Relaxed structures from a DFT study of an O vacancy in a stack of amorphous HfO2 between TaN(001) electrodes

They can include metastable forms and reference structures, such as a clean host or a free molecule. Learned potentials proposed many of the starting structures, and made any amorphous part.

A periodic cell (Hf57N65O113Ta65), relaxed in HSE06:
300
Lattice="11.2093 0 0 0 11.2093 0 0.0931 0.4669 27.5963" pbc="T T T"
Ta 7.043 1.587 0.041
Ta 8.598 4.004 0.026
Ta 4.703 3.133 0.145
N 10.993 4.5 0.052
Ta 6.342 5.614 0.086
N 8.421 6.265 0.076
Ta 10.533 6.929 0.088
N 5.785 8.038 0.142
Ta 8.226 8.521 0.055
Ta 1.006 9.309 0.093
Ta 9.783 10.888 0.093
N 0.716 0.254 0.214
Ta 3.008 0.717 0.159
N 9.303 1.926 0.22
Ta 0.345 2.358 0.242
Ta 1.985 4.811 0.187
Ta 3.566 7.507 0.229
Ta 5.38 10.396 0.198
N 7.598 10.623 0.192
N 3.278 9.764 0.266
Ta 2.294 2.926 2.141
N 8.897 4.195 2.1
Ta 3.963 5.478 2.08
Ta 1.569 7.227 2.052
N 7.951 8.307 2.068
Ta 4.99 1.154 2.18
Ta 6.721 3.675 2.191
N 6.177 5.837 2.188
Ta 10.111 8.89 2.183
N 2.732 0.812 2.256
Ta 9.136 2.116 2.314
N 0.158 2.327 2.344
N 4.507 3.32 2.303
Ta 8.369 6.225 2.259
N 10.591 6.71 2.263
N 1.166 9.256 2.346
N 5.508 10.175 2.283
N 9.668 11.149 2.267
Ta 0.618 0.105 2.43
N 7.131 1.458 2.416
N 1.846 5.102 2.431
N 3.69 7.675 2.431
Ta 5.863 7.995 2.441
Ta 7.641 10.454 2.397
Ta 10.967 4.543 2.464
Ta 3.324 9.879 2.457
N 4.177 5.342 4.31
Ta 7.954 8.5 4.283
Ta 2.877 0.564 4.39
N 4.94 1.16 4.401
Ta 0.16 2.592 4.437
N 6.726 3.807 4.373
Ta 8.949 4.148 4.373
Ta 6.239 6.013 4.376
Ta 10.502 6.606 4.431
N 1.5 7.209 4.416
N 9.257 1.89 4.501
N 2.366 2.889 4.484
N 10.124 8.779 4.526
Ta 1.001 9.453 4.546
Ta 5.334 10.214 4.462
Ta 9.877 10.961 4.465
N 0.735 0.475 4.577
Ta 4.611 3.267 4.636
Ta 2.062 5.117 4.61
N 8.38 6.316 4.576
Ta 3.758 7.479 4.587
N 7.576 10.65 4.63
Ta 7.059 1.583 4.669
N 11.11 4.646 4.725
N 5.809 8.142 4.698
N 3.189 9.618 4.664
N 7.998 8.404 6.335
N 2.934 0.825 6.555
N 0.122 2.341 6.616
Ta 6.715 3.599 6.635
N 8.765 4.258 6.591
Ta 3.989 5.584 6.607
N 6.252 5.806 6.629
Ta 0.808 0.224 6.749
Ta 5.048 1.266 6.675
Ta 9.171 2.087 6.676
N 4.421 3.431 6.736
N 1.854 4.868 6.678
N 10.626 6.72 6.659
Ta 1.607 7.052 6.709
N 3.668 7.8 6.739
N 0.958 9.192 6.665
N 5.356 10.245 6.691
N 9.74 11.062 6.661
N 7.21 1.316 6.792
Ta 3.091 9.905 6.811
Ta 2.259 2.779 6.888
Ta 8.399 6.416 6.949
Ta 5.929 8.036 6.851
Ta 10.901 4.508 6.968
Ta 10.002 8.855 6.958
Ta 7.595 10.383 6.99
Ta 2.783 0.733 8.8
N 9.25 1.957 8.833
Ta 0.195 2.52 8.844
Ta 4.68 3.219 8.789
N 6.775 3.812 8.821
Ta 1.971 5.195 8.786
N 4.111 5.473 8.822
Ta 6.228 5.994 8.846
Ta 0.971 9.286 8.83
Ta 9.76 11.019 8.842
N 0.618 0.312 8.934
N 4.936 1.032 8.879
Ta 6.997 1.712 8.856
Ta 9.014 4.122 8.906
Ta 10.511 6.821 8.911
N 1.581 7.247 8.852
Ta 3.932 7.656 8.862
Ta 5.453 10.022 8.889
N 3.186 9.752 9.014
N 2.435 2.954 9.096
N 7.557 10.695 9.134
N 11.126 4.727 9.211
N 8.404 6.246 9.22
Ta 7.97 8.449 9.188
N 10.069 8.916 9.298
N 5.928 8.014 9.681
O 6.844 1.45 10.834
O 3.031 0.775 10.939
O 9.16 4.139 10.949
O 1.995 5.17 10.89
O 1.058 9.347 10.893
O 0.29 2.54 10.974
O 4.615 3.128 11.024
O 6.334 5.722 10.995
O 10.403 6.833 11.046
O 3.667 7.724 10.964
O 5.114 10.19 11.018
O 9.696 11.138 11.012
Hf 2.412 2.991 11.336
Hf 7.696 10.769 11.286
Hf 2.99 9.77 11.424
Hf 8.366 5.936 11.482
Hf 11.139 4.673 11.608
Hf 10.372 9.045 11.593
Hf 5.029 1.071 11.715
Hf 5.745 7.65 11.741
Hf 2.775 6.391 12.419
Hf 10.84 1.344 12.572
Hf 5.368 4.256 12.751
O 4.704 6.183 12.8
O 7.49 7.261 12.844
O 6.445 11.336 12.823
O 11.196 10.597 12.941
O 1.768 1.843 13.04
O 3.187 4.266 12.991
O 2.479 8.35 12.952
O 7.339 4.295 13.07
O 9.656 5.455 13.087
O 8.52 9.89 13.113
O 8.942 1.74 13.182
O 3.369 10.714 13.214
O 0.995 5.719 13.257
O 4.999 2.26 13.411
O 10.819 3.349 13.407
O 10.534 8.128 13.453
O 5.353 8.61 13.611
Hf 1.552 3.735 14.09
Hf 8.913 3.686 14.119
Hf 7.747 0.393 14.29
Hf 7.33 8.424 14.479
Hf 10.822 6.453 14.575
Hf 3.57 8.935 14.55
Hf 2.386 0.726 14.699
Hf 10.727 9.763 14.719
O 5.398 4.338 14.988
O 3.055 7.019 15.072
O 1.687 9.968 15.122
O 7.114 2.01 15.281
O 2.928 2.714 15.298
O 6.631 10.156 15.296
O 9.47 11.375 15.308
O 4.279 0.416 15.503
Hf 4.968 2.384 15.509
O 9.425 5.304 15.565
O 0.851 5.06 15.723
O 9.034 8.818 15.748
O 6.762 7.065 15.762
O 0.446 7.799 15.9
O 9.463 2.787 16.037
Hf 10.953 1.305 16.431
Hf 6.053 5.464 16.517
Hf 2.299 6.175 16.694
O 3.66 9.338 16.692
O 11.007 10.389 16.748
O 1.771 0.966 16.897
Hf 5.488 10.62 16.969
Hf 1.384 9.241 17.114
O 5.744 1.462 17.247
O 7.141 3.911 17.248
O 4.181 5.652 17.177
Hf 7.82 1.9 17.345
Hf 10.175 4.512 17.295
O 0.399 3.052 17.397
Hf 9.134 9.81 17.536
O 7.472 10.968 17.572
O 9.595 0.772 17.985
O 2.272 7.619 18.007
O 4.144 3.126 18.088
Hf 2.122 2.466 18.257
O 5.704 8.89 18.252
O 8.837 5.621 18.438
O 0.063 5.908 18.488
O 2.282 4.716 18.601
O 10.878 8.7 18.58
O 9.258 3.167 18.654
O 6.208 5.778 18.732
O 8.289 8.359 18.705
O 4.435 11.049 18.713
Hf 3.776 8.963 18.883
O 1.972 10.001 18.951
Hf 4.274 5.026 19.244
Hf 4.993 1.64 19.323
O 6.963 2.303 19.276
Hf 7.556 4.307 19.361
Hf 9.768 7.151 19.424
O 0.785 1.62 19.596
O 4.246 7.126 19.587
Hf 6.48 7.706 19.722
Hf 9.996 1.557 19.868
O 3.113 2.095 20.135
Hf 1.301 5.647 20.157
O 10.381 10.776 20.292
Hf 0.783 9.604 20.475
O 5.452 3.923 20.638
O 8.388 0.725 20.774
O 8.024 6.652 20.762
O 1.697 7.645 20.858
O 0.778 3.929 21.005
O 3.221 5.361 21.041
O 4.23 9.226 20.963
O 7.087 9.269 21.017
O 5.582 0.861 21.114
O 8.412 3.574 21.087
O 10.642 6.008 21.052
O 10.255 8.531 21.14
Hf 1.581 1.956 21.535
O 5.643 6.878 21.508
Hf 8.874 10.164 21.662
O 10.649 2.047 21.812
Hf 3.589 7.411 21.839
O 1.653 10.944 21.775
Hf 7.202 1.89 21.876
Hf 10.122 4.179 22.036
Hf 5.605 10.251 22.14
Hf 4.592 4.245 22.57
Hf 7.24 6.888 22.705
O 2.897 3.068 22.805
Hf 10.455 7.307 22.788
O 7.205 11.257 22.909
O 9.159 5.765 23.145
O 8.709 8.445 23.183
O 9.866 11.045 23.197
O 5.853 2.595 23.301
O 2.637 8.657 23.323
O 8.681 2.673 23.43
O 6.496 5.064 23.357
O 3.921 6.027 23.38
O 4.24 11.113 23.431
O 5.927 8.541 23.454
O 1.215 1.339 23.666
O 11.166 3.756 23.667
O 0.774 6.361 23.663
Hf 2.326 10.68 23.806
O 11.2 8.861 23.924
Hf 10.394 1.68 24.053
Hf 7.39 3.758 24.732
Hf 2.281 2.916 24.824
Hf 9.566 9.753 24.838
Hf 5.252 1.197 24.912
O 4.226 3.777 24.892
Hf 1.498 7.875 25.047
Hf 11.087 5.031 25.296
O 3.093 1.173 25.372
Hf 4.186 5.78 25.415
O 7.12 1.882 25.515
Hf 5.836 8.595 25.487
O 9.864 0.477 25.621
O 9.117 4.439 25.592
O 2.022 5.176 25.597
O 6.107 6.553 25.586
O 3.72 7.828 25.624
O 7.839 8.995 25.645
O 1.666 9.88 25.57
O 10.77 6.982 25.695
O 5.51 10.571 25.714
O 0.397 2.846 25.764
N 6.657 4.136 26.704
N 10.338 9.377 26.748
N 5.038 1.643 26.925
N 2.606 3.232 27.432
N 1.607 7.514 27.363
N 4.227 5.763 27.517

A periodic cell (Hf57N65O113Ta65), relaxed in HSE06:
300
Lattice="11.2093 0 0 0 11.2093 0 0.0931 0.4669 27.5963" pbc="T T T"
Ta 7.044 1.588 0.042
Ta 8.598 4.004 0.028
Ta 4.704 3.134 0.146
N 10.994 4.501 0.055
Ta 6.343 5.614 0.088
N 8.422 6.265 0.079
Ta 10.535 6.93 0.091
N 5.787 8.039 0.144
Ta 8.227 8.522 0.057
Ta 1.006 9.311 0.096
Ta 9.783 10.889 0.096
N 0.717 0.254 0.215
Ta 3.009 0.718 0.162
N 9.304 1.927 0.221
Ta 0.347 2.359 0.244
Ta 1.986 4.813 0.189
Ta 3.567 7.508 0.232
Ta 5.382 10.397 0.201
N 7.598 10.624 0.194
N 3.279 9.764 0.268
Ta 2.296 2.927 2.143
N 8.897 4.194 2.102
Ta 3.964 5.479 2.082
Ta 1.572 7.227 2.057
N 7.955 8.308 2.07
Ta 4.992 1.156 2.181
Ta 6.722 3.675 2.192
N 6.179 5.836 2.189
Ta 10.114 8.891 2.185
N 2.734 0.812 2.259
Ta 9.137 2.116 2.316
N 0.159 2.328 2.346
N 4.509 3.321 2.305
Ta 8.371 6.225 2.263
N 10.593 6.711 2.266
N 1.169 9.257 2.348
N 5.51 10.175 2.287
N 9.668 11.149 2.268
Ta 0.619 0.106 2.43
N 7.133 1.459 2.418
N 1.847 5.101 2.434
N 3.693 7.676 2.434
Ta 5.867 7.993 2.443
Ta 7.641 10.455 2.399
Ta 10.968 4.544 2.467
Ta 3.326 9.881 2.46
N 4.18 5.343 4.314
Ta 7.956 8.502 4.285
Ta 2.881 0.566 4.393
N 4.943 1.164 4.401
Ta 0.163 2.592 4.438
N 6.728 3.804 4.375
Ta 8.951 4.15 4.376
Ta 6.243 6.014 4.377
Ta 10.505 6.607 4.435
N 1.502 7.21 4.419
N 9.259 1.892 4.503
N 2.368 2.89 4.487
N 10.126 8.78 4.528
Ta 1.003 9.453 4.549
Ta 5.336 10.218 4.466
Ta 9.879 10.963 4.466
N 0.738 0.475 4.578
Ta 4.613 3.27 4.641
Ta 2.065 5.118 4.613
N 8.383 6.317 4.578
Ta 3.76 7.48 4.589
N 7.578 10.651 4.634
Ta 7.063 1.582 4.672
N 11.113 4.647 4.728
N 5.81 8.144 4.699
N 3.191 9.618 4.665
N 8.001 8.405 6.337
N 2.937 0.826 6.559
N 0.125 2.338 6.616
Ta 6.712 3.6 6.638
N 8.764 4.259 6.593
Ta 3.992 5.584 6.611
N 6.254 5.807 6.631
Ta 0.811 0.222 6.749
Ta 5.053 1.267 6.675
Ta 9.177 2.09 6.679
N 4.42 3.43 6.741
N 1.855 4.869 6.682
N 10.629 6.719 6.661
Ta 1.611 7.053 6.711
N 3.673 7.801 6.741
N 0.96 9.191 6.665
N 5.36 10.247 6.695
N 9.743 11.062 6.663
N 7.216 1.317 6.796
Ta 3.092 9.905 6.811
Ta 2.259 2.779 6.891
Ta 5.931 8.037 6.852
Ta 10.903 4.506 6.969
Ta 8.401 6.416 6.952
Ta 10.005 8.855 6.959
Ta 7.598 10.384 6.993
Ta 2.785 0.737 8.802
N 9.254 1.957 8.836
Ta 0.2 2.52 8.844
Ta 4.684 3.222 8.793
N 6.778 3.813 8.825
Ta 1.974 5.197 8.789
N 4.115 5.473 8.826
Ta 6.234 5.996 8.849
Ta 0.976 9.284 8.829
Ta 9.763 11.023 8.842
N 0.622 0.311 8.934
N 4.939 1.035 8.881
Ta 6.999 1.713 8.858
Ta 9.016 4.121 8.906
Ta 10.514 6.825 8.911
N 1.585 7.248 8.854
Ta 3.936 7.657 8.865
Ta 5.455 10.021 8.892
N 3.189 9.754 9.012
N 2.438 2.957 9.099
N 7.56 10.696 9.138
N 11.128 4.728 9.212
N 8.409 6.247 9.222
Ta 7.975 8.451 9.19
N 10.073 8.921 9.3
N 5.932 8.015 9.685
O 6.849 1.449 10.838
O 3.033 0.779 10.943
O 1.997 5.17 10.894
O 1.062 9.346 10.89
O 0.294 2.544 10.973
O 4.619 3.127 11.025
O 9.162 4.139 10.951
O 6.341 5.723 10.996
O 10.407 6.838 11.049
O 3.67 7.722 10.966
O 5.104 10.19 11.017
O 9.703 11.146 11.011
Hf 2.415 2.989 11.339
Hf 7.71 10.772 11.288
Hf 2.991 9.768 11.427
Hf 8.371 5.938 11.481
Hf 11.143 4.674 11.611
Hf 10.382 9.039 11.595
Hf 5.031 1.067 11.713
Hf 5.746 7.647 11.744
Hf 2.779 6.39 12.427
Hf 10.84 1.346 12.566
Hf 5.37 4.249 12.757
O 4.709 6.175 12.798
O 7.497 7.266 12.843
O 6.444 11.317 12.818
O 2.478 8.348 12.95
O 11.203 10.603 12.929
O 1.761 1.838 13.045
O 3.189 4.259 12.992
O 7.34 4.29 13.076
O 9.659 5.457 13.09
O 8.543 9.896 13.127
O 8.943 1.731 13.194
O 3.363 10.709 13.218
O 0.997 5.716 13.26
O 4.999 2.25 13.413
O 10.82 3.347 13.409
O 10.564 8.134 13.464
O 5.352 8.604 13.613
Hf 1.555 3.735 14.091
Hf 8.917 3.689 14.123
Hf 7.733 0.397 14.291
Hf 7.331 8.418 14.484
Hf 10.826 6.453 14.581
Hf 3.565 8.924 14.552
Hf 2.375 0.711 14.701
Hf 10.708 9.796 14.706
O 5.385 4.33 14.989
O 3.06 7.001 15.053
O 1.675 9.95 15.122
O 7.102 2.01 15.286
O 2.916 2.702 15.298
O 6.634 10.149 15.302
O 9.428 11.364 15.349
O 4.271 0.408 15.506
Hf 4.957 2.377 15.514
O 9.423 5.303 15.566
O 0.848 5.038 15.72
O 9.049 8.791 15.74
O 6.755 7.059 15.761
O 0.496 7.732 15.942
O 9.458 2.783 16.037
Hf 10.942 1.299 16.442
Hf 6.035 5.462 16.517
Hf 2.271 6.19 16.685
O 3.653 9.328 16.691
O 11.002 10.377 16.739
O 1.759 0.964 16.896
Hf 5.483 10.614 16.972
Hf 1.375 9.231 17.12
O 5.737 1.456 17.248
O 7.127 3.907 17.248
O 4.165 5.662 17.178
Hf 7.813 1.894 17.346
Hf 10.167 4.509 17.299
O 0.388 3.047 17.403
Hf 9.125 9.806 17.522
O 7.463 10.964 17.583
O 9.594 0.761 17.991
O 2.273 7.617 18.027
O 4.138 3.124 18.081
Hf 2.115 2.468 18.257
O 5.696 8.887 18.253
O 8.831 5.614 18.444
O 11.265 5.907 18.487
O 9.246 3.159 18.65
O 2.272 4.711 18.601
O 10.868 8.703 18.577
O 6.201 5.778 18.73
O 8.282 8.355 18.697
O 4.425 11.047 18.712
Hf 3.769 8.96 18.887
O 1.965 10.001 18.954
Hf 4.263 5.029 19.239
Hf 4.985 1.637 19.321
O 6.954 2.298 19.277
Hf 7.544 4.302 19.358
Hf 9.761 7.152 19.423
O 0.782 1.619 19.599
O 4.246 7.127 19.596
Hf 6.475 7.705 19.723
Hf 9.993 1.556 19.872
O 3.109 2.1 20.134
Hf 1.295 5.648 20.157
O 10.383 10.78 20.306
Hf 0.781 9.606 20.481
O 5.448 3.928 20.634
O 8.384 0.724 20.774
O 8.021 6.658 20.764
O 1.692 7.646 20.865
O 0.773 3.93 21.006
O 3.215 5.361 21.04
O 4.224 9.226 20.967
O 7.083 9.27 21.017
O 5.576 0.86 21.114
O 8.409 3.572 21.084
O 10.637 6.008 21.052
O 10.251 8.531 21.138
Hf 1.578 1.958 21.537
O 5.64 6.879 21.514
Hf 8.871 10.164 21.665
O 10.646 2.047 21.815
Hf 3.586 7.409 21.841
O 1.654 10.946 21.779
Hf 7.197 1.889 21.874
Hf 10.117 4.179 22.037
Hf 5.602 10.25 22.141
Hf 4.591 4.246 22.568
Hf 7.239 6.89 22.708
O 2.896 3.069 22.807
Hf 10.453 7.308 22.788
O 7.202 11.258 22.909
O 9.155 5.767 23.146
O 8.708 8.447 23.185
O 9.863 11.046 23.201
O 5.85 2.597 23.3
O 2.636 8.658 23.327
O 8.679 2.675 23.429
O 6.493 5.064 23.358
O 3.917 6.025 23.382
O 4.24 11.113 23.434
O 5.928 8.544 23.457
O 1.214 1.341 23.669
O 11.161 3.757 23.668
O 0.772 6.361 23.665
Hf 2.325 10.68 23.809
O 11.199 8.861 23.924
Hf 10.392 1.681 24.055
Hf 7.39 3.76 24.732
Hf 2.281 2.916 24.827
Hf 9.567 9.754 24.84
Hf 5.252 1.197 24.913
O 4.227 3.776 24.898
Hf 1.498 7.875 25.049
Hf 11.088 5.032 25.298
O 3.093 1.172 25.375
Hf 4.188 5.78 25.417
O 7.12 1.884 25.515
Hf 5.836 8.597 25.49
O 9.865 0.478 25.623
O 9.117 4.44 25.594
O 2.022 5.179 25.6
O 6.108 6.554 25.587
O 3.72 7.828 25.627
O 7.839 8.995 25.647
O 1.665 9.88 25.573
O 10.772 6.983 25.698
O 5.511 10.572 25.717
O 0.398 2.849 25.766
N 6.658 4.137 26.705
N 10.339 9.378 26.75
N 5.038 1.643 26.927
N 2.607 3.233 27.434
N 1.608 7.516 27.367
N 4.228 5.765 27.519
